Relaxed structures: Fm-3m LiF(100) on P213 FeSi(100)

5 cells of LiF(100) on 2 of FeSi(100), with [031] along [011]; the film is strained by −0.8% and −0.8% in the plane and +0.8% along its normal. The learned potential PET-MAD placed the film on the substrate, for up to three pairs of terminations. DFT then relaxed up to 6 Å on each side of the interface, with the rest of the substrate held and the rest of the film rigid, and the same atoms of each slab alone.

The interface (45 F, 44 Fe, 45 Li and 44 Si atoms), relaxed in r2SCAN+rVV10:
178
Lattice="4.3987 4.3987 0 -4.3987 4.3987 0 0 0 56" pbc="T T F"
Si -0.514 1.784 7.362
Fe 1.69 2.608 7.396
Si -0.514 6.183 7.362
Fe 1.69 7.007 7.396
Si -2.601 4.802 8.028
Si 1.798 4.802 8.028
Fe -0.46 3.939 8.238
Fe 3.939 3.939 8.238
Fe 0.48 1.694 9.469
Si -1.795 2.604 9.506
Si 2.604 2.604 9.506
Fe 0.48 6.093 9.469
Si 0.401 3.992 10.332
Si 0.401 8.391 10.332
Fe -1.707 4.891 10.424
Fe 2.691 4.891 10.424
Fe 1.706 2.692 11.623
Fe 1.706 7.09 11.623
Si -0.408 1.797 11.72
Si -0.408 6.195 11.72
Si -2.601 4.8 12.515
Si 1.798 4.8 12.515
Fe -0.497 3.902 12.611
Fe 3.902 3.902 12.611
Fe 0.497 1.703 13.817
Fe 0.497 6.101 13.817
Si -1.798 2.601 13.912
Si 2.601 2.601 13.912
Si -3.997 3.997 14.715
Si 0.401 3.997 14.715
Fe -1.703 4.895 14.81
Fe 2.696 4.895 14.81
Fe -2.696 2.696 16.016
Fe 1.703 2.696 16.016
Si -0.401 1.798 16.111
Si -0.401 6.197 16.111
Si -2.601 4.8 16.914
Si 1.798 4.8 16.914
Fe -0.497 3.902 17.009
Fe 3.902 3.902 17.009
Fe 0.497 1.703 18.216
Fe 0.497 6.101 18.216
Si -1.798 2.601 18.311
Si 2.601 2.601 18.311
Si -3.997 3.997 19.113
Si 0.401 3.997 19.113
Fe -1.703 4.895 19.209
Fe 2.696 4.895 19.209
Fe -2.696 2.696 20.415
Fe 1.703 2.696 20.415
Si -0.401 1.798 20.51
Si -0.401 6.197 20.51
Si -2.601 4.8 21.313
Si 1.798 4.8 21.313
Fe -0.497 3.902 21.408
Fe 3.902 3.902 21.408
Fe 0.497 1.703 22.614
Fe 0.497 6.101 22.614
Si -1.798 2.601 22.709
Si 2.601 2.601 22.709
Si -3.997 3.997 23.512
Si 0.401 3.997 23.512
Fe -1.703 4.895 23.607
Fe 2.696 4.895 23.607
Fe -2.696 2.696 24.814
Fe 1.703 2.696 24.814
Si -0.401 1.798 24.909
Si -0.401 6.197 24.909
Si -2.608 4.799 25.717
Si 1.796 4.799 25.717
Fe -0.493 3.905 25.8
Fe -0.49 8.301 25.799
Fe 0.493 1.705 27.006
Fe 0.494 6.103 27.006
Si -1.798 2.617 27.107
Si 2.596 2.619 27.105
Si -3.991 3.995 27.945
Si 0.396 3.991 27.941
Fe -1.711 4.906 27.958
Fe 2.712 4.913 27.955
Fe 1.706 2.651 29.193
Fe 1.732 7.044 29.196
Si -0.416 6.21 29.345
Si -0.421 1.808 29.448
Si -2.702 4.784 30.047
Si 1.735 4.816 29.986
Fe 3.876 3.942 30.144
Fe -0.474 4.067 30.146
F -0.698 7.472 32.339
F 0.015 4.612 32.504
Li 1.868 3.8 32.648
Li 1.023 6.538 32.577
Li -1.677 5.561 32.67
Li 0.129 0.372 32.79
F 1.002 2.076 32.814
Li -0.813 2.89 32.814
F 2.713 5.593 32.828
F -2.542 3.827 32.873
Li 0.995 2.07 34.736
Li -2.542 3.825 34.747
F 1.868 3.822 34.72
Li 0.103 4.704 34.742
F -1.619 5.616 34.713
Li 2.709 5.588 34.735
F 0.932 6.454 34.721
F 0.086 0.297 34.767
F -0.769 2.958 34.776
Li -0.772 7.356 34.786
Li 0.097 0.315 36.742
F 0.989 2.066 36.745
Li -0.777 2.944 36.739
F -2.54 3.829 36.741
Li 1.857 3.828 36.744
F 0.103 4.707 36.745
Li -1.655 5.584 36.742
F 2.731 5.588 36.746
Li 0.977 6.466 36.744
F -0.782 7.348 36.755
F 0.101 0.308 38.744
Li 0.981 2.067 38.744
F -0.779 2.947 38.744
Li -2.538 3.827 38.744
F 1.861 3.827 38.744
Li 0.101 4.706 38.744
F -1.658 5.586 38.744
Li 2.74 5.586 38.744
F 0.981 6.466 38.744
Li -0.779 7.346 38.744
Li 0.101 0.308 40.743
F 0.981 2.067 40.743
Li -0.779 2.947 40.743
F -2.538 3.827 40.743
Li 1.861 3.827 40.743
F 0.101 4.706 40.743
Li -1.658 5.586 40.743
F 2.74 5.586 40.743
Li 0.981 6.466 40.743
F -0.779 7.346 40.743
F 0.101 0.308 42.742
Li 0.981 2.067 42.742
F -0.779 2.947 42.742
Li -2.538 3.827 42.742
F 1.861 3.827 42.742
Li 0.101 4.706 42.742
F -1.658 5.586 42.742
Li 2.74 5.586 42.742
F 0.981 6.466 42.742
Li -0.779 7.346 42.742
Li 0.101 0.308 44.74
F 0.981 2.067 44.74
Li -0.779 2.947 44.74
F -2.538 3.827 44.74
Li 1.861 3.827 44.74
F 0.101 4.706 44.74
Li -1.658 5.586 44.74
F 2.74 5.586 44.74
Li 0.981 6.466 44.74
F -0.779 7.346 44.74
F 0.101 0.31 46.741
F -0.778 2.949 46.741
F 1.861 3.829 46.741
F -1.658 5.589 46.741
F 0.981 6.468 46.741
Li 0.982 2.071 46.751
Li -2.537 3.83 46.751
Li 0.102 4.71 46.751
Li 2.742 5.59 46.751
Li -0.777 7.349 46.751
Li 0.101 0.309 48.695
Li -0.779 2.949 48.695
Li 1.86 3.828 48.695
Li -1.659 5.588 48.695
Li 0.98 6.468 48.695
F 0.981 2.071 48.778
F -2.538 3.831 48.778
F 0.102 4.71 48.778
F 2.741 5.59 48.778
F -0.778 7.35 48.778

The strained slab of Fm-3m LiF(100) alone (45 F and 45 Li atoms), relaxed in r2SCAN+rVV10:
90
Lattice="4.3987 4.3987 0 -4.3987 4.3987 0 0 0 30.24" pbc="T T F"
F 0.997 2.061 7.099
F -2.522 3.82 7.1
F 0.117 4.7 7.099
F 2.756 5.579 7.099
F -0.763 7.338 7.099
Li 0.117 0.299 7.159
Li -0.763 2.94 7.157
Li 1.876 3.819 7.159
Li -1.642 5.581 7.159
Li 0.996 6.457 7.159
F 0.116 0.301 9.122
Li 0.995 2.06 9.11
F -0.763 2.941 9.122
Li -2.522 3.82 9.107
F 1.876 3.82 9.122
Li 0.115 4.699 9.11
F -1.643 5.58 9.122
Li 2.755 5.578 9.11
F 0.996 6.459 9.122
Li -0.764 7.339 9.112
Li 0.115 0.301 11.122
F 0.995 2.061 11.121
Li -0.765 2.94 11.121
F -2.523 3.821 11.122
Li 1.873 3.82 11.122
F 0.116 4.7 11.121
Li -1.645 5.579 11.122
F 2.755 5.58 11.121
Li 0.994 6.459 11.121
F -0.764 7.34 11.121
F 0.115 0.302 13.123
Li 0.994 2.062 13.123
F -0.765 2.941 13.123
Li -2.525 3.821 13.123
F 1.874 3.821 13.123
Li 0.115 4.701 13.123
F -1.645 5.581 13.123
Li 2.754 5.581 13.123
F 0.994 6.46 13.123
Li -0.765 7.34 13.123
Li 0.115 0.302 15.122
F 0.994 2.062 15.122
Li -0.765 2.941 15.122
F -2.525 3.821 15.122
Li 1.874 3.821 15.122
F 0.115 4.701 15.122
Li -1.645 5.581 15.122
F 2.754 5.581 15.122
Li 0.994 6.46 15.122
F -0.765 7.34 15.122
F 0.115 0.302 17.12
Li 0.994 2.062 17.12
F -0.765 2.941 17.12
Li -2.525 3.821 17.12
F 1.874 3.821 17.12
Li 0.115 4.701 17.12
F -1.645 5.581 17.12
Li 2.754 5.581 17.12
F 0.994 6.46 17.12
Li -0.765 7.34 17.12
Li 0.115 0.302 19.119
F 0.994 2.062 19.119
Li -0.765 2.941 19.119
F -2.525 3.821 19.119
Li 1.874 3.821 19.119
F 0.115 4.701 19.119
Li -1.645 5.581 19.119
F 2.754 5.581 19.119
Li 0.994 6.46 19.119
F -0.765 7.34 19.119
F 0.115 0.305 21.12
Li 0.996 2.065 21.13
F -0.765 2.944 21.12
Li -2.523 3.825 21.13
F 1.874 3.824 21.12
Li 0.116 4.705 21.13
F -1.645 5.583 21.12
Li 2.755 5.584 21.13
F 0.994 6.463 21.12
Li -0.764 7.344 21.13
Li 0.114 0.304 23.074
Li -0.766 2.943 23.074
Li 1.873 3.823 23.074
Li -1.645 5.582 23.074
Li 0.994 6.462 23.074
F 0.995 2.066 23.156
F -2.524 3.825 23.156
F 0.115 4.705 23.156
F 2.754 5.585 23.156
F -0.765 7.344 23.156
